Relaxed structures: Fddd TiSi2(001) on P63/mmc Ru(10-11)

4 cells of TiSi2(001) on 6 of Ru(10-11), with [010] along [1-210]; the film is strained by +1.8% and −1.6% in the plane and +0.2% along its normal. The learned potential PET-MAD placed the film on the substrate, for up to three pairs of terminations. DFT then relaxed up to 6 Å on each side of the interface, with the rest of the substrate held and the rest of the film rigid, and the same atoms of each slab alone.

The interface (72 Ru, 48 Si and 24 Ti atoms), relaxed in r2SCAN+rVV10:
144
Lattice="-8.0975 0 0 0 -9.7305 0 0 0 36" pbc="T T F"
Ru -5.4 -5.038 6.57
Ru -2.7 -5.038 6.57
Ru -0.001 -5.038 6.57
Ru -6.749 -0.173 6.57
Ru -4.05 -0.173 6.57
Ru -1.351 -0.173 6.57
Ru -6.748 -7.259 6.854
Ru -4.049 -7.259 6.854
Ru -1.35 -7.259 6.854
Ru -5.398 -2.393 6.854
Ru -2.699 -2.393 6.854
Ru 0 -2.393 6.854
Ru -5.4 -8.813 8.526
Ru -2.701 -8.813 8.526
Ru -0.002 -8.813 8.526
Ru -6.75 -3.947 8.526
Ru -4.051 -3.947 8.526
Ru -1.352 -3.947 8.526
Ru -5.399 -6.187 8.83
Ru -2.7 -6.187 8.83
Ru 0 -6.187 8.83
Ru -6.748 -1.321 8.83
Ru -4.049 -1.321 8.83
Ru -1.35 -1.321 8.83
Ru -6.749 -7.674 10.58
Ru -4.049 -7.674 10.58
Ru -1.35 -7.674 10.58
Ru -5.399 -2.808 10.58
Ru -2.7 -2.808 10.58
Ru -0.001 -2.808 10.58
Ru -6.748 -5.054 10.916
Ru -4.049 -5.054 10.916
Ru -1.35 -5.054 10.916
Ru -5.399 -0.189 10.916
Ru -2.7 -0.189 10.916
Ru -0.001 -0.189 10.916
Ru -2.7 -6.556 12.614
Ru -5.393 -6.543 12.618
Ru -0.003 -6.546 12.624
Ru -6.749 -1.684 12.623
Ru -4.046 -1.681 12.626
Ru -1.348 -1.681 12.635
Ru -6.738 -8.799 12.939
Ru -4.04 -8.801 12.941
Ru -1.341 -8.799 12.937
Ru -5.406 -3.924 12.944
Ru -2.71 -3.926 12.941
Ru -0.005 -3.933 12.947
Ru -1.377 -5.373 14.647
Ru -6.765 -5.395 14.675
Ru -4.058 -5.377 14.653
Ru -8.093 -0.542 14.676
Ru -5.377 -0.525 14.677
Ru -2.673 -0.546 14.687
Ru -5.412 -7.661 14.993
Ru -2.741 -7.662 14.984
Ru -0.027 -7.67 15.004
Ru -6.714 -2.797 14.997
Ru -4.015 -2.797 15.043
Ru -1.347 -2.796 15.044
Ru -6.728 -9.155 16.685
Ru -4.052 -9.159 16.729
Ru -8.092 -4.314 16.683
Ru -5.414 -4.319 16.719
Ru -1.34 -9.149 16.77
Ru -1.337 -6.58 16.927
Ru -2.695 -4.315 16.93
Ru -4.046 -6.572 16.957
Ru -6.754 -6.572 17.084
Ru -5.404 -1.704 17.061
Ru -2.703 -1.668 17.082
Ru 0 -1.707 17.083
Si -2.43 -7.895 18.631
Si -7.05 -3.242 18.603
Si -7.832 -8.006 18.67
Si -1.581 -3.082 18.709
Si -6.464 -0.558 18.835
Ti -5.049 -7.943 18.905
Si -3.288 -5.517 18.944
Si -5.89 -5.416 18.921
Ti -4.479 -3.115 18.926
Si -3.83 -0.562 18.892
Ti -0.579 -5.458 18.986
Ti -0.968 -0.561 19.057
Ti -6.912 -9.142 21.008
Si -1.435 -4.257 21.036
Ti -6.793 -4.243 21.015
Si -0.036 -1.896 21.032
Si -5.517 -1.836 21.013
Ti -2.78 -1.848 20.988
Si -4.157 -9.11 21.05
Si -1.541 -9.097 21.126
Si -5.532 -6.706 21.061
Ti -2.758 -6.747 21.059
Si -0.042 -6.721 21.08
Si -4.05 -4.334 21.068
Si -7.555 -0.644 23.148
Si -6.141 -7.956 23.17
Si -3.495 -7.921 23.191
Ti -0.76 -7.923 23.196
Si -7.524 -5.472 23.168
Ti -4.8 -5.5 23.176
Si -2.06 -5.492 23.171
Si -6.105 -3.059 23.155
Ti -0.756 -3.066 23.184
Si -3.484 -3.037 23.166
Si -2.087 -0.662 23.166
Ti -4.815 -0.63 23.177
Si -0.054 -9.156 25.294
Si -5.511 -9.133 25.293
Ti -2.782 -9.146 25.288
Ti -6.83 -6.713 25.288
Si -4.102 -6.724 25.294
Si -1.463 -6.701 25.293
Si -5.511 -4.268 25.293
Ti -2.782 -4.28 25.288
Si -0.054 -4.291 25.294
Si -4.102 -1.858 25.294
Ti -6.83 -1.848 25.288
Si -1.463 -1.835 25.293
Si -7.525 -7.942 27.39
Ti -4.811 -7.927 27.426
Si -2.097 -7.911 27.389
Si -6.146 -5.479 27.389
Si -3.476 -5.509 27.39
Ti -0.762 -5.494 27.426
Si -7.525 -3.077 27.39
Ti -4.811 -3.062 27.426
Si -2.097 -3.046 27.389
Si -6.146 -0.613 27.389
Si -3.476 -0.644 27.39
Ti -0.762 -0.629 27.426
Si -4.076 -9.255 29.498
Ti -6.835 -9.143 29.509
Si -1.504 -9.031 29.496
Si -0.027 -6.822 29.498
Ti -2.786 -6.71 29.509
Si -5.552 -6.598 29.496
Si -4.076 -4.39 29.498
Ti -6.835 -4.278 29.509
Si -1.504 -4.165 29.496
Si -0.027 -1.957 29.498
Ti -2.786 -1.845 29.509
Si -5.552 -1.733 29.496

The strained slab of Fddd TiSi2(001) alone (48 Si and 24 Ti atoms), relaxed in r2SCAN+rVV10:
72
Lattice="-8.0975 0 0 0 -9.7305 0 0 0 24" pbc="T T F"
Si -7.488 -8.241 6.597
Si -6.072 -5.368 6.597
Si -7.489 -3.373 6.599
Si -6.07 -0.506 6.599
Si -1.96 -8.239 6.66
Ti -4.734 -7.859 6.694
Ti -0.729 -5.749 6.694
Si -3.502 -5.369 6.66
Si -1.962 -3.376 6.66
Ti -4.733 -2.994 6.694
Ti -0.73 -0.884 6.694
Si -3.5 -0.502 6.66
Si -1.396 -9.281 8.808
Si -4.067 -9.193 8.809
Si -8.066 -6.854 8.8
Si -5.495 -6.755 8.8
Ti -2.732 -6.804 8.753
Si -1.396 -4.416 8.809
Si -4.067 -4.328 8.809
Si -8.066 -1.989 8.8
Si -5.495 -1.89 8.8
Ti -2.732 -1.939 8.752
Ti -6.78 -9.238 8.86
Ti -6.78 -4.372 8.86
Si -6.06 -8.012 10.948
Si -3.421 -7.995 10.922
Ti -0.697 -8.033 10.94
Si -7.5 -5.597 10.948
Ti -4.765 -5.576 10.94
Si -2.041 -5.614 10.921
Ti -0.697 -3.167 10.94
Si -6.06 -3.147 10.947
Si -3.421 -3.13 10.922
Si -7.5 -0.732 10.948
Ti -4.765 -0.711 10.94
Si -2.041 -0.749 10.921
Si -5.46 -9.225 13.049
Ti -2.73 -9.238 13.044
Si -0.002 -9.248 13.05
Ti -6.779 -6.805 13.044
Si -4.051 -6.816 13.05
Si -1.411 -6.792 13.049
Si -5.46 -4.36 13.049
Ti -2.73 -4.372 13.044
Si -0.002 -4.383 13.05
Si -4.051 -1.95 13.05
Ti -6.779 -1.94 13.044
Si -1.411 -1.927 13.049
Si -7.473 -8.034 15.146
Si -2.045 -8.003 15.145
Si -6.094 -5.57 15.145
Si -3.425 -5.601 15.146
Si -7.473 -3.168 15.146
Si -2.045 -3.138 15.145
Si -6.094 -0.705 15.145
Si -3.425 -0.736 15.146
Ti -4.759 -8.019 15.182
Ti -0.711 -5.586 15.182
Ti -4.759 -3.154 15.182
Ti -0.711 -0.721 15.182
Si -4.024 -9.347 17.254
Ti -6.783 -9.235 17.266
Si -1.452 -9.122 17.252
Si -8.073 -6.914 17.254
Ti -2.734 -6.802 17.266
Si -5.501 -6.69 17.252
Si -4.024 -4.481 17.254
Ti -6.783 -4.37 17.266
Si -1.452 -4.257 17.252
Si -8.073 -2.049 17.254
Ti -2.734 -1.937 17.266
Si -5.501 -1.825 17.252
